Relaxed structures from a DFT study of these cases:
- tetrakis(dimethylamido)hafnium adsorbed on a full inhibitor layer of methanesulfonic acid (bound by MeSO3H + OH* → CH3SO3* + H2O; 3.4 per nm²), less one molecule per cell, on amorphous SiO2 with 4.1 OH per nm²
- the reaction O-H* + Hf(NMe2)4 → O-Hf(NMe2)3* + HNMe2 (Hf(NMe2)4 = tetrakis(dimethylamido)hafnium) at a full inhibitor layer of methanesulfonic acid (bound by MeSO3H + OH* → CH3SO3* + H2O; 3.4 per nm²) on amorphous SiO2 with 4.1 OH per nm²
- the reaction O-H* + Hf(NMe2)4 → O-Hf(NMe2)3* + HNMe2 (Hf(NMe2)4 = tetrakis(dimethylamido)hafnium) at a full inhibitor layer of methanesulfonic acid (bound by MeSO3H + OH* → CH3SO3* + H2O; 3.4 per nm²), less one molecule per cell, on amorphous SiO2 with 4.1 OH per nm²
- the reaction [CH3O3S]* + Hf(NMe2)4 → NMe2* + [CH3O3S]Hf(NMe2)3 (Hf(NMe2)4 = tetrakis(dimethylamido)hafnium) at a full inhibitor layer of methanesulfonic acid (bound by MeSO3H + OH* → CH3SO3* + H2O; 3.4 per nm²) on amorphous SiO2 with 4.1 OH per nm²
- tetrakis(dimethylamido)hafnium adsorbed on a full inhibitor layer of methanesulfonic acid (bound by MeSO3H + OH* → CH3SO3* + H2O; 3.4 per nm²) on amorphous SiO2 with 4.1 OH per nm²
- the reaction [CH3O3S]* + Hf(NMe2)4 → NMe2* + [CH3O3S]Hf(NMe2)3 (Hf(NMe2)4 = tetrakis(dimethylamido)hafnium) at a full inhibitor layer of methanesulfonic acid (bound by MeSO3H + OH* → CH3SO3* + H2O; 3.4 per nm²), less one molecule per cell, on amorphous SiO2 with 4.1 OH per nm²

They can include metastable forms and reference structures, such as a clean host or a free molecule. Learned potentials proposed many of the starting structures, and made any amorphous part.

A slab (C13H46HfN4O70S5Si29), relaxed in r2SCAN+rVV10 with the first 34 atoms held:
168
Lattice="12.0481 0 0 -0.1842 12.0409 0 0 0 32.5" pbc="T T F"
H 6.495 8.504 6
H 1.397 2.37 6.221
H 5.891 4.253 6.189
H 11.44 11.547 6.236
O 0.269 11.591 6.618
O 0.771 2.226 6.933
O 8.161 3.645 7.092
H 10.633 4.226 7.212
Si 6.606 3.958 7.436
Si 6.571 8.685 7.449
Si 0.771 0.764 7.654
O 7.192 10.182 7.744
H 2.94 4.14 7.884
Si 9.444 3.98 8.027
O 5.941 2.668 8.148
O 7.549 7.546 8.092
O 5.076 8.57 8.086
O 2.237 0.405 8.21
O 6.488 5.182 8.481
O 9.145 0.083 8.704
O 11.695 0.874 8.784
O 9.067 5.368 8.81
O 3.884 10.753 8.875
O 9.703 2.679 8.951
Si 7.654 6.183 8.968
Si 7.948 10.878 9.001
Si 3.326 0.06 9.347
Si 10.2 1.178 9.301
Si 4.285 9.267 9.312
O 8.806 9.659 9.647
O 2.968 8.441 9.835
O 6.863 11.426 10.101
O 5.329 9.28 10.562
O 2.308 11.819 10.685
Si 3.012 4.296 9.331
O 3.023 5.891 9.467
O 4.473 1.162 9.659
Si 5.359 2.514 9.657
O 4.378 3.742 9.993
O 1.8 3.599 10.152
O 7.324 6.438 10.523
Si 2.859 7.024 10.575
O 6.548 2.634 10.761
O 10.328 1.1 10.907
Si 9.193 9.473 11.221
O 1.407 6.793 11.269
O 11.729 3.273 11.548
O 10.669 10.017 11.51
O 4.134 7.035 11.592
Si 1.298 3.304 11.668
O 9.024 7.954 11.735
Si 7.102 11.481 11.712
O 9.038 3.166 11.806
Si 10.457 2.359 11.932
Si 4.978 8.404 11.927
Si 7.588 2.449 11.984
Si 7.677 7.078 11.955
Si 1.997 0.283 12.136
O 7.913 0.871 12.073
O 8.171 10.357 12.096
O 1.966 1.92 12.215
O 0.302 11.827 12.314
O 6.429 7.971 12.476
O 1.689 4.574 12.64
Si 1.153 6.113 12.721
O 5.864 11.285 12.743
Si 11.415 10.628 12.806
O 3.996 9.251 12.881
O 7.942 5.922 13.048
O 2.747 11.577 13.222
O 11.673 6.134 13.292
O 0.242 9.379 13.348
O 10.78 1.818 13.416
O 6.987 2.836 13.445
H 5.284 5.301 13.727
O 1.906 7.155 13.729
O 10.355 11.272 13.887
Si 3.343 10.266 13.966
Si 1.131 8.469 14.349
Si 5.879 11.358 14.379
Si 10.229 0.727 14.463
Si 8.466 5.685 14.553
O 9.04 4.183 14.693
C 4.861 5.3 14.73
H 3.837 5.674 14.701
O 8.718 1.171 14.764
Si 7.316 1.961 14.787
Si 11.253 6.509 14.83
O 6.17 0.831 14.881
O 9.67 6.713 14.92
O 2.288 9.442 14.893
O 7.127 10.437 14.908
O 4.507 10.768 14.954
O 5.658 7.742 15.145
H 4.9 4.318 15.196
O 0.954 12.023 15.313
O 0.034 7.807 15.358
H 9.441 3.977 15.564
O 7.242 5.908 15.628
O 11.754 5.203 15.72
S 5.75 6.441 15.734
O 11.012 0.895 15.918
O 7.157 2.881 16.135
H 10.973 10.131 16.073
O 8.376 8.844 16.224
S 7.746 10.118 16.346
S 0.238 0.115 16.421
O 8.542 11.249 16.724
C 11.481 10.597 16.913
H 0.984 3.246 17.033
H 5.658 9.276 17.004
O 4.915 3.022 17.098
O 10.257 3.899 17.114
O 5.389 6.276 17.107
S 11.344 4.847 17.218
H 0.299 10.023 17.24
S 6.242 2.599 17.428
C 6.341 10.024 17.399
H 2.765 10.196 17.482
H 5.891 11.014 17.469
O 0.706 0.841 17.578
C 0.753 4.041 17.737
H 10.799 10.766 17.745
H 1.546 4.784 17.778
O 6.464 1.259 17.877
O 11.125 6.056 17.945
H 6.861 4.74 18.142
H 3.123 11.741 18.266
H 2.886 1.905 18.365
H 6.729 9.722 18.371
H 9.39 1.05 18.489
C 7.002 3.733 18.53
C 2.867 10.696 18.462
H 8.055 3.47 18.617
H 1.176 8.611 18.635
H 0.577 3.595 18.721
H 3.732 10.233 18.965
H 10.675 2.116 19.068
H 2.971 3.448 19.209
N 1.668 10.584 19.264
C 10.022 1.29 19.358
C 2.903 2.359 19.357
H 9.138 10.732 19.368
H 6.487 3.612 19.482
C 1.357 9.202 19.551
N 10.801 0.15 19.796
H 3.846 2.058 19.844
Hf 0.8 0.147 20.003
N 1.737 1.991 20.13
H 2.178 8.702 20.087
H 9.351 1.652 20.156
H 0.462 9.124 20.174
C 9.762 11.096 20.2
H 10.357 10.256 20.57
H 9.074 11.392 21.007
H 1.606 3.83 21.17
C 1.678 2.747 21.366
H 2.449 10.581 21.852
H 0.807 2.461 21.961
H 2.569 2.594 21.994
N 0.609 11.587 21.955
H 11.024 0.467 22.455
C 1.687 10.851 22.585
C 11.653 11.956 22.93
H 1.323 9.923 23.053
H 11.219 11.071 23.422
H 2.172 11.439 23.379
H 0.208 0.548 23.728

A slab (C13H46HfN4O70S5Si29), relaxed in r2SCAN+rVV10 with the first 34 atoms held:
168
Lattice="12.0481 0 0 -0.1842 12.0409 0 0 0 32.5" pbc="T T F"
H 6.495 8.504 6
H 1.397 2.37 6.221
H 5.891 4.253 6.189
H 11.44 11.547 6.236
O 0.269 11.591 6.618
O 0.771 2.226 6.933
O 8.161 3.645 7.092
H 10.633 4.226 7.212
Si 6.606 3.958 7.436
Si 6.571 8.685 7.449
Si 0.771 0.764 7.654
O 7.192 10.182 7.744
H 2.94 4.14 7.884
Si 9.444 3.98 8.027
O 5.941 2.668 8.148
O 7.549 7.546 8.092
O 5.076 8.57 8.086
O 2.237 0.405 8.21
O 6.488 5.182 8.481
O 9.145 0.083 8.704
O 11.695 0.874 8.784
O 9.067 5.368 8.81
O 3.884 10.753 8.875
O 9.703 2.679 8.951
Si 7.654 6.183 8.968
Si 7.948 10.878 9.001
Si 3.326 0.06 9.347
Si 10.2 1.178 9.301
Si 4.285 9.267 9.312
O 8.806 9.659 9.647
O 2.968 8.441 9.835
O 6.863 11.426 10.101
O 5.329 9.28 10.562
O 2.308 11.819 10.685
Si 3.013 4.296 9.331
O 3.03 5.892 9.465
O 4.474 1.161 9.659
Si 5.359 2.513 9.657
O 4.378 3.74 9.994
O 1.799 3.603 10.154
O 7.324 6.438 10.523
Si 2.862 7.023 10.573
O 6.55 2.632 10.759
O 10.327 1.099 10.908
Si 9.193 9.473 11.221
O 1.409 6.79 11.263
O 11.728 3.271 11.549
O 10.668 10.017 11.509
O 4.134 7.035 11.593
Si 1.297 3.305 11.668
O 9.024 7.954 11.735
Si 7.101 11.48 11.711
O 9.038 3.165 11.808
Si 10.457 2.357 11.933
Si 4.979 8.404 11.927
Si 7.588 2.448 11.983
Si 7.677 7.077 11.956
Si 1.997 0.283 12.136
O 7.913 0.87 12.074
O 8.17 10.356 12.096
O 1.966 1.921 12.214
O 0.3 11.829 12.313
O 6.429 7.971 12.477
O 1.685 4.575 12.642
Si 1.15 6.116 12.715
O 5.863 11.286 12.743
Si 11.414 10.63 12.804
O 3.997 9.251 12.881
O 7.943 5.922 13.049
O 2.745 11.576 13.222
O 11.668 6.148 13.278
O 0.243 9.383 13.346
O 10.778 1.817 13.418
O 6.985 2.836 13.443
H 5.274 5.293 13.741
O 1.904 7.157 13.723
O 10.353 11.272 13.886
Si 3.342 10.265 13.965
Si 1.13 8.469 14.346
Si 5.878 11.358 14.379
Si 10.226 0.726 14.465
Si 8.467 5.681 14.553
O 9.039 4.179 14.689
C 4.857 5.295 14.747
H 3.833 5.668 14.724
O 8.717 1.172 14.765
Si 7.314 1.962 14.785
Si 11.255 6.509 14.821
O 6.17 0.83 14.882
O 9.671 6.707 14.923
O 2.289 9.439 14.891
O 7.125 10.435 14.905
O 4.506 10.769 14.954
O 5.658 7.738 15.147
H 4.9 4.314 15.215
O 0.952 12.024 15.319
O 0.032 7.806 15.354
H 9.458 3.969 15.552
O 7.244 5.905 15.629
O 11.772 5.197 15.689
S 5.754 6.439 15.741
O 11.007 0.888 15.921
O 7.149 2.889 16.128
H 10.988 10.117 16.079
O 8.373 8.84 16.221
S 7.747 10.116 16.342
S 0.235 0.113 16.426
O 8.546 11.246 16.716
H 1.061 3.245 16.905
C 11.484 10.592 16.922
H 5.66 9.277 17.007
O 4.923 3.016 17.131
O 10.308 3.845 17.072
O 5.4 6.281 17.117
S 11.39 4.798 17.185
H 0.302 10.026 17.263
S 6.258 2.599 17.435
C 6.344 10.026 17.397
H 2.686 10.155 17.491
H 5.894 11.017 17.464
O 0.699 0.842 17.583
C 0.815 3.992 17.656
H 1.593 4.748 17.736
H 10.79 10.76 17.743
O 6.494 1.257 17.875
O 11.173 5.986 17.947
H 6.873 4.74 18.15
H 3.021 11.767 18.138
H 6.733 9.73 18.371
C 2.815 10.732 18.424
H 9.378 1.114 18.509
H 2.959 1.915 18.479
C 7.033 3.732 18.528
H 0.653 3.485 18.615
H 8.089 3.479 18.589
H 1.167 8.626 18.804
H 3.72 10.338 18.914
H 10.619 2.165 19.205
H 2.981 3.481 19.282
N 1.662 10.636 19.293
H 9.114 10.751 19.298
C 9.973 1.308 19.414
C 2.89 2.397 19.456
H 6.542 3.601 19.491
C 1.41 9.263 19.673
N 10.762 0.156 19.804
Hf 0.757 0.193 20.003
H 3.782 2.104 20.036
N 1.654 2.058 20.126
C 9.74 11.07 20.146
H 9.269 1.603 20.211
H 2.286 8.809 20.16
H 0.575 9.202 20.374
H 10.347 10.216 20.46
H 9.054 11.307 20.975
H 1.425 3.921 21.104
C 1.479 2.844 21.333
H 0.553 2.571 21.847
H 2.532 10.892 21.866
H 2.305 2.706 22.048
N 0.578 11.659 21.964
H 10.897 0.313 22.465
C 1.745 11.079 22.599
C 11.592 11.919 22.942
H 1.506 10.121 23.089
H 2.157 11.741 23.377
H 11.28 10.997 23.457
H 0.071 0.576 23.723

A slab (C13H46HfN4O70S5Si29), relaxed in r2SCAN+rVV10 with the first 34 atoms held:
168
Lattice="12.0481 0 0 -0.1842 12.0409 0 0 0 32.5" pbc="T T F"
H 6.495 8.504 6
H 1.397 2.37 6.221
H 5.891 4.253 6.189
H 11.44 11.547 6.236
O 0.269 11.591 6.618
O 0.771 2.226 6.933
O 8.161 3.645 7.092
H 10.633 4.226 7.212
Si 6.606 3.958 7.436
Si 6.571 8.685 7.449
Si 0.771 0.764 7.654
O 7.192 10.182 7.744
H 2.94 4.14 7.884
Si 9.444 3.98 8.027
O 5.941 2.668 8.148
O 7.549 7.546 8.092
O 5.076 8.57 8.086
O 2.237 0.405 8.21
O 6.488 5.182 8.481
O 9.145 0.083 8.704
O 11.695 0.874 8.784
O 9.067 5.368 8.81
O 3.884 10.753 8.875
O 9.703 2.679 8.951
Si 7.654 6.183 8.968
Si 7.948 10.878 9.001
Si 3.326 0.06 9.347
Si 10.2 1.178 9.301
Si 4.285 9.267 9.312
O 8.806 9.659 9.647
O 2.968 8.441 9.835
O 6.863 11.426 10.101
O 5.329 9.28 10.562
O 2.308 11.819 10.685
Si 3.013 4.296 9.331
O 3.029 5.892 9.465
O 4.474 1.161 9.659
Si 5.36 2.513 9.658
O 4.377 3.74 9.995
O 1.798 3.602 10.152
O 7.324 6.439 10.523
Si 2.862 7.023 10.575
O 6.55 2.634 10.76
O 10.328 1.099 10.908
Si 9.194 9.473 11.221
O 1.409 6.788 11.265
O 10.669 10.018 11.51
O 11.729 3.271 11.55
O 4.135 7.035 11.593
Si 1.299 3.305 11.668
O 9.026 7.953 11.735
Si 7.101 11.481 11.712
O 9.04 3.166 11.81
Si 10.458 2.357 11.935
Si 4.979 8.405 11.928
Si 7.589 2.449 11.984
Si 7.678 7.078 11.956
Si 1.998 0.283 12.137
O 7.913 0.871 12.074
O 8.171 10.357 12.097
O 1.969 1.922 12.214
O 0.301 11.83 12.315
O 6.431 7.972 12.477
O 1.689 4.574 12.642
Si 1.154 6.114 12.719
O 5.863 11.287 12.743
Si 11.415 10.63 12.806
O 3.997 9.252 12.882
O 7.942 5.921 13.049
O 2.746 11.577 13.224
O 11.673 6.137 13.287
O 0.245 9.382 13.345
O 10.782 1.816 13.419
O 6.986 2.836 13.444
O 1.907 7.156 13.727
H 5.264 5.279 13.76
O 10.356 11.271 13.89
Si 3.344 10.266 13.967
Si 1.132 8.47 14.347
Si 5.88 11.358 14.38
Si 10.23 0.726 14.467
Si 8.468 5.685 14.553
O 9.046 4.183 14.689
H 3.829 5.667 14.747
O 8.719 1.172 14.764
Si 7.316 1.962 14.787
C 4.851 5.291 14.768
Si 11.254 6.51 14.826
O 6.171 0.831 14.885
O 9.671 6.714 14.918
O 2.291 9.439 14.893
O 7.128 10.435 14.904
O 4.507 10.769 14.956
O 5.658 7.736 15.144
H 4.894 4.315 15.246
O 0.953 12.016 15.326
O 0.035 7.807 15.356
H 9.444 3.976 15.561
O 7.245 5.904 15.63
O 11.759 5.201 15.709
S 5.755 6.442 15.748
O 11.012 0.892 15.923
O 7.156 2.89 16.129
H 10.982 10.12 16.082
O 8.373 8.839 16.223
S 7.748 10.116 16.344
S 0.235 0.108 16.432
O 8.549 11.245 16.716
C 11.476 10.592 16.927
H 0.989 3.233 17.005
H 5.661 9.279 17.011
O 4.934 3.021 17.138
O 10.265 3.903 17.115
O 5.411 6.295 17.127
S 11.359 4.843 17.212
H 0.292 10.024 17.269
S 6.269 2.602 17.44
C 6.345 10.03 17.399
H 2.682 10.137 17.497
H 5.895 11.02 17.464
O 0.7 0.836 17.589
C 0.768 4.025 17.716
H 10.782 10.764 17.747
H 1.566 4.764 17.755
O 6.503 1.26 17.879
O 11.155 6.053 17.942
H 6.877 4.744 18.157
H 3.055 11.716 18.2
H 2.901 1.886 18.401
H 6.736 9.735 18.373
C 2.815 10.679 18.449
H 9.376 1.046 18.479
C 7.048 3.736 18.53
H 8.106 3.489 18.579
H 0.595 3.575 18.698
H 1.107 8.608 18.745
H 3.701 10.243 18.939
H 10.651 2.124 19.063
H 2.967 3.448 19.211
N 1.646 10.593 19.298
C 9.998 1.297 19.352
C 2.896 2.363 19.382
H 9.136 10.726 19.371
H 6.567 3.596 19.497
C 1.346 9.218 19.634
N 10.778 0.164 19.806
H 3.828 2.074 19.897
Hf 0.777 0.166 20.018
H 9.318 1.661 20.141
N 1.714 2.009 20.138
H 2.197 8.728 20.131
C 9.743 11.106 20.208
H 0.491 9.162 20.312
H 10.339 10.278 20.6
H 9.037 11.407 20.999
H 1.569 3.859 21.156
C 1.633 2.779 21.365
H 0.75 2.502 21.945
H 2.437 10.653 21.887
H 2.513 2.629 22.011
N 0.577 11.625 21.976
H 10.968 0.463 22.462
C 1.673 10.927 22.617
C 11.615 11.987 22.946
H 1.33 10.004 23.111
H 2.152 11.545 23.393
H 11.211 11.101 23.46
H 0.155 0.609 23.728

A slab (C5H22O70S5Si29), relaxed in r2SCAN+rVV10 with the first 34 atoms held:
131
Lattice="12.0481 0 0 -0.1842 12.0409 0 0 0 27.5" pbc="T T F"
H 6.495 8.504 6
H 1.397 2.37 6.221
H 5.891 4.253 6.189
H 11.44 11.547 6.235
O 0.269 11.591 6.618
O 0.771 2.226 6.933
O 8.161 3.645 7.092
H 10.633 4.226 7.212
Si 6.606 3.958 7.436
Si 6.571 8.685 7.449
Si 0.771 0.764 7.654
O 7.192 10.182 7.743
H 2.94 4.14 7.884
Si 9.444 3.98 8.027
O 5.941 2.668 8.148
O 7.549 7.546 8.092
O 5.076 8.57 8.086
O 2.237 0.405 8.21
O 6.488 5.182 8.481
O 9.145 0.083 8.704
O 11.695 0.874 8.784
O 9.067 5.368 8.81
O 3.884 10.753 8.875
O 9.703 2.679 8.951
Si 7.654 6.183 8.968
Si 7.948 10.878 9
Si 3.326 0.06 9.347
Si 10.2 1.178 9.301
Si 4.285 9.267 9.312
O 8.806 9.659 9.647
O 2.968 8.441 9.835
O 6.863 11.426 10.101
O 5.329 9.28 10.562
O 2.308 11.819 10.685
Si 3.017 4.302 9.328
O 3.053 5.897 9.451
O 4.476 1.16 9.66
Si 5.359 2.513 9.658
O 4.375 3.737 9.995
O 1.798 3.62 10.154
O 7.329 6.437 10.524
Si 2.859 7.019 10.566
O 6.549 2.643 10.762
O 10.326 1.097 10.909
O 1.398 6.756 11.231
Si 9.201 9.479 11.219
O 10.677 10.025 11.498
O 11.736 3.264 11.559
O 4.125 7.037 11.594
Si 1.305 3.311 11.668
O 9.026 7.961 11.736
Si 7.104 11.482 11.711
O 9.044 3.168 11.801
Si 10.459 2.354 11.935
Si 4.975 8.404 11.927
Si 7.59 2.46 11.983
Si 7.682 7.08 11.955
Si 1.998 0.289 12.136
O 7.898 0.879 12.079
O 8.182 10.367 12.094
O 1.982 1.931 12.214
O 0.293 11.859 12.308
O 6.427 7.963 12.474
O 1.692 4.577 12.65
Si 1.151 6.123 12.706
O 5.87 11.266 12.74
Si 11.419 10.645 12.795
O 4 9.258 12.881
O 7.963 5.921 13.044
O 2.74 11.582 13.227
O 11.684 6.114 13.311
O 0.268 9.413 13.324
O 10.763 1.822 13.429
O 7.01 2.869 13.45
H 5.225 5.386 13.706
O 1.9 7.206 13.661
O 10.339 11.269 13.869
Si 3.343 10.269 13.967
Si 1.138 8.491 14.333
Si 5.878 11.359 14.375
Si 10.21 0.713 14.462
Si 8.491 5.679 14.545
O 9.088 4.171 14.687
C 4.84 5.347 14.723
O 6.146 0.846 14.837
O 8.697 1.161 14.759
Si 7.303 1.963 14.779
H 3.821 5.733 14.767
Si 11.28 6.516 14.852
O 9.69 6.695 14.928
O 2.299 9.444 14.897
O 7.13 10.461 14.93
H 1.65 3.547 15.032
O 4.509 10.77 14.952
H 4.886 4.347 15.146
O 5.737 7.747 15.154
O 0.014 7.854 15.326
O 0.874 11.925 15.34
H 9.756 4.056 15.374
O 7.256 5.847 15.608
S 5.778 6.438 15.732
O 10.959 0.868 15.927
O 11.684 5.263 15.853
O 7.12 2.858 16.148
C 1.477 3.469 16.103
O 8.398 8.882 16.243
H 10.91 10.081 16.212
H 0.691 2.763 16.344
O 1.955 6.022 16.305
S 7.723 10.133 16.378
S 0.194 0.091 16.471
H 2.394 3.194 16.625
S 1 5.037 16.718
O 8.474 11.278 16.798
O 4.802 2.946 16.949
H 5.65 9.21 16.973
C 11.415 10.596 17.026
O 5.435 6.273 17.108
S 6.112 2.544 17.366
H 0.228 10.025 17.371
C 6.3 9.971 17.395
H 5.818 10.944 17.472
O 0.659 0.836 17.593
O 6.329 1.206 17.819
H 10.72 10.792 17.838
H 6.686 4.684 18.129
O 0.595 4.949 18.079
H 6.677 9.664 18.369
C 6.754 3.679 18.539
H 7.774 3.386 18.773
H 6.117 3.588 19.418

A slab (C13H46HfN4O70S5Si29), relaxed in r2SCAN+rVV10 with the first 34 atoms held:
168
Lattice="12.0481 0 0 -0.1842 12.0409 0 0 0 32.5" pbc="T T F"
H 6.495 8.504 6
H 1.397 2.37 6.221
H 5.891 4.253 6.189
H 11.44 11.547 6.236
O 0.269 11.591 6.618
O 0.771 2.226 6.933
O 8.161 3.645 7.092
H 10.633 4.226 7.212
Si 6.606 3.958 7.436
Si 6.571 8.685 7.449
Si 0.771 0.764 7.654
O 7.192 10.182 7.744
H 2.94 4.14 7.884
Si 9.444 3.98 8.027
O 5.941 2.668 8.148
O 7.549 7.546 8.092
O 5.076 8.57 8.086
O 2.237 0.405 8.21
O 6.488 5.182 8.481
O 9.145 0.083 8.704
O 11.695 0.874 8.784
O 9.067 5.368 8.81
O 3.884 10.753 8.875
O 9.703 2.679 8.951
Si 7.654 6.183 8.968
Si 7.948 10.878 9.001
Si 3.326 0.06 9.347
Si 10.2 1.178 9.301
Si 4.285 9.267 9.312
O 8.806 9.659 9.647
O 2.968 8.441 9.835
O 6.863 11.426 10.101
O 5.329 9.28 10.562
O 2.308 11.819 10.685
Si 3.045 4.292 9.328
O 3.073 5.887 9.474
Si 5.37 2.497 9.648
O 4.473 1.155 9.655
O 4.399 3.728 10.006
O 1.819 3.589 10.123
O 7.311 6.448 10.517
Si 2.858 7.023 10.568
O 6.62 2.582 10.665
O 10.349 1.123 10.909
O 1.387 6.764 11.221
Si 9.155 9.473 11.239
O 11.752 3.31 11.531
Si 1.324 3.31 11.639
O 4.101 7.064 11.622
O 10.609 10.047 11.583
Si 7.095 11.514 11.709
O 9.053 3.181 11.831
O 8.999 7.949 11.755
Si 10.482 2.389 11.924
Si 7.589 2.453 11.947
Si 4.988 8.412 11.942
Si 7.676 7.031 11.97
Si 1.969 0.278 12.129
O 7.96 0.88 12.086
O 8.099 10.33 12.1
O 1.957 1.92 12.207
O 0.263 11.852 12.318
O 6.406 7.89 12.532
O 1.773 4.583 12.595
Si 1.183 6.109 12.692
O 5.826 11.362 12.701
Si 11.328 10.715 12.871
O 7.998 5.825 12.996
O 4.084 9.26 12.971
O 2.703 11.55 13.204
O 6.843 2.928 13.285
O 11.741 5.969 13.339
O 10.824 1.901 13.424
O 0.127 9.48 13.495
O 1.862 7.247 13.643
O 10.245 11.42 13.9
Si 3.365 10.306 13.995
H 4.872 6.16 14.243
Si 5.898 11.543 14.332
Si 1.085 8.504 14.361
Si 10.166 0.888 14.504
Si 8.333 5.518 14.548
O 6.435 0.969 14.741
H 1.748 3.58 14.668
Si 7.345 2.42 14.789
H 5.383 4.524 14.76
O 8.771 1.576 14.875
O 9.722 6.254 14.941
Si 11.313 6.343 14.87
O 2.293 9.447 14.891
O 7.081 10.496 14.878
O 4.514 10.952 14.93
O 8.176 4.019 15.046
C 4.964 5.471 15.084
O -0.008 7.729 15.328
O 0.896 11.996 15.319
O 7.281 6.56 15.363
O 4.1 2.179 15.532
H 0.368 2.767 15.473
C 1.325 3.258 15.616
H 3.989 5.355 15.552
O 11.002 0.961 15.943
O 11.741 5.183 15.964
H 2.02 2.6 16.127
H 10.914 10.165 16.138
O 6.373 2.89 16.168
S 6.03 6.302 16.206
O 8.449 9.072 16.239
S 7.746 10.318 16.293
S 0.219 0.156 16.449
O 2.071 5.654 16.378
S 5.01 2.215 16.639
S 1.048 4.668 16.61
O 5.415 7.538 16.551
O 8.509 11.498 16.613
C 11.422 10.652 16.968
H 9.94 3.937 17.058
H 5.72 9.455 17.088
H 4.044 4.284 17.321
O 6.448 5.456 17.33
H 0.229 10.064 17.303
O 5.293 1.023 17.384
H 7.766 3.516 17.413
C 6.386 10.252 17.395
H 5.897 11.222 17.384
H 9.794 7.656 17.472
O 0.705 0.863 17.592
H 9.9 2.261 17.607
C 4.372 3.374 17.811
H 10.723 10.831 17.781
C 9.716 3.293 17.906
H 9.657 5.963 17.895
O 0.738 4.301 17.954
H 3.513 2.857 18.242
H 7.859 1.392 18.341
N 8.292 3.471 18.288
C 9.68 6.981 18.326
H 6.806 10.043 18.376
H 5.099 3.605 18.587
H 10.378 3.556 18.727
C 7.78 2.268 18.99
H 10.58 7.024 18.959
H 5.199 7.051 19.023
N 8.461 7.256 19.07
H 8.717 9.343 19.069
H 6.733 2.405 19.26
Hf 7.656 5.428 19.33
H 3.942 5.883 19.451
C 4.835 6.405 19.826
C 8.513 8.516 19.762
H 8.351 2.101 19.898
N 5.864 5.477 20.268
H 7.564 8.716 20.266
H 9.309 8.534 20.523
H 9.883 3.072 20.624
H 4.512 7.053 20.652
N 8.754 4.826 20.95
H 4.531 4.121 21.19
C 9.673 3.806 21.396
C 5.43 4.714 21.419
H 6.217 4.031 21.743
H 10.637 4.244 21.691
H 7.917 6.613 21.741
C 8.635 5.831 22.004
H 9.599 6.316 22.21
H 9.285 3.268 22.276
H 5.173 5.369 22.264
H 8.282 5.376 22.941
